Relaxed crystal structures

V2O5 (C2/m), relaxed in r2SCAN+D4:
{"group": "C2/m", "cell": {"a": 11.482, "b": 3.539, "c": 4.3, "beta": 90.25}, "sites": [["V", "4i", 0.1482, 0, 0.11], ["O", "2a", 0, 0, 0], ["O", "4i", 0.1461, 0, 0.4762], ["O", "4i", 0.3186, 0, 0.9976]]}

VO(AsO4) (P4/n), relaxed in r2SCAN+D4:
{"group": "P4/n", "origin": 2, "cell": {"a": 6.135, "c": 4.319}, "sites": [["V", "2c", 0.25, 0.25, 0.1906], ["As", "2b", 0.25, 0.75, 0.5], ["O", "2c", 0.25, 0.25, 0.8255], ["O", "8g", 0.3237, 0.54, 0.2742]]}

V2WO8 (P-3m1), relaxed in r2SCAN+D4:
{"group": "P-3m1", "cell": {"a": 5.555, "c": 5.678}, "sites": [["V", "2d", "1/3", "2/3", 0.2954], ["W", "1a", 0, 0, 0], ["O", "2d", "1/3", "2/3", 0.5748], ["O", "6i", 0.1612, 0.8388, 0.1923]]}

V2MoO8 (P-3m1), relaxed in r2SCAN+D4:
{"group": "P-3m1", "cell": {"a": 5.548, "c": 5.651}, "sites": [["V", "2d", "1/3", "2/3", 0.2958], ["Mo", "1a", 0, 0, 0], ["O", "2d", "1/3", "2/3", 0.577], ["O", "6i", 0.161, 0.839, 0.1927]]}

V2W3O14 (Cm), relaxed in r2SCAN+D4:
{"group": "Cm", "cell": {"a": 9.416, "b": 5.441, "c": 10.591, "beta": 106.5}, "sites": [["W", "2a", 0.012, 0, 0], ["W", "2a", 0.4115, 0, 0.2052], ["W", "2a", 0.6037, 0, 0.7829], ["V", "2a", 0.8027, 0, 0.3769], ["V", "2a", 0.2037, 0, 0.6156], ["O", "2a", 0.8296, 0, 0.532], ["O", "2a", 0.1758, 0, 0.4606], ["O", "2a", 0.1848, 0, 0.1271], ["O", "2a", 0.7962, 0, 0.8721], ["O", "4b", 0.9223, 0.2499, 0.0899], ["O", "4b", 0.059, 0.2472, 0.9015], ["O", "2a", 0.6101, 0, 0.2883], ["O", "2a", 0.3872, 0, 0.7019], ["O", "4b", 0.3787, 0.24, 0.3277], ["O", "4b", 0.6164, 0.2433, 0.6648]]}

V2O5 (C2/m), relaxed in r2SCAN+D4:
{"group": "C2/m", "cell": {"a": 11.427, "b": 3.551, "c": 28.864, "beta": 104.69}, "sites": [["V", "4i", 0.2086, 0, 0.0948], ["V", "4i", 0.8898, 0, 0.0604], ["V", "4i", 0.3056, 0, 0.2487], ["V", "4i", 0.986, 0, 0.2132], ["V", "4i", 0.3772, 0, 0.4032], ["V", "4i", 0.0916, 0, 0.4057], ["O", "4i", 0.0496, 0, 0.0764], ["O", "4i", 0.2394, 0, 0.1513], ["O", "4i", 0.8548, 0, 0.0041], ["O", "4i", 0.3677, 0, 0.077], ["O", "4i", 0.7314, 0, 0.0786], ["O", "4i", 0.1442, 0, 0.2354], ["O", "4i", 0.346, 0, 0.3046], ["O", "4i", 0.9585, 0, 0.1569], ["O", "4i", 0.4646, 0, 0.2303], ["O", "4i", 0.8282, 0, 0.2316], ["O", "4i", 0.2168, 0, 0.3792], ["O", "4i", 0.5449, 0, 0.3911], ["O", "4i", 0.9088, 0, 0.3896], ["O", "4i", 0.3976, 0, 0.4586], ["O", "4i", 0.1429, 0, 0.4611]]}

V2O5 (Pmmn), relaxed in r2SCAN+D4:
{"group": "Pmmn", "origin": 2, "cell": {"a": 11.542, "b": 3.535, "c": 4.278}, "sites": [["V", "4f", 0.1018, 0.25, 0.8877], ["O", "4f", 0.1036, 0.25, 0.5198], ["O", "4f", 0.9314, 0.25, 0.0046], ["O", "2a", 0.25, 0.25, -0.006]]}
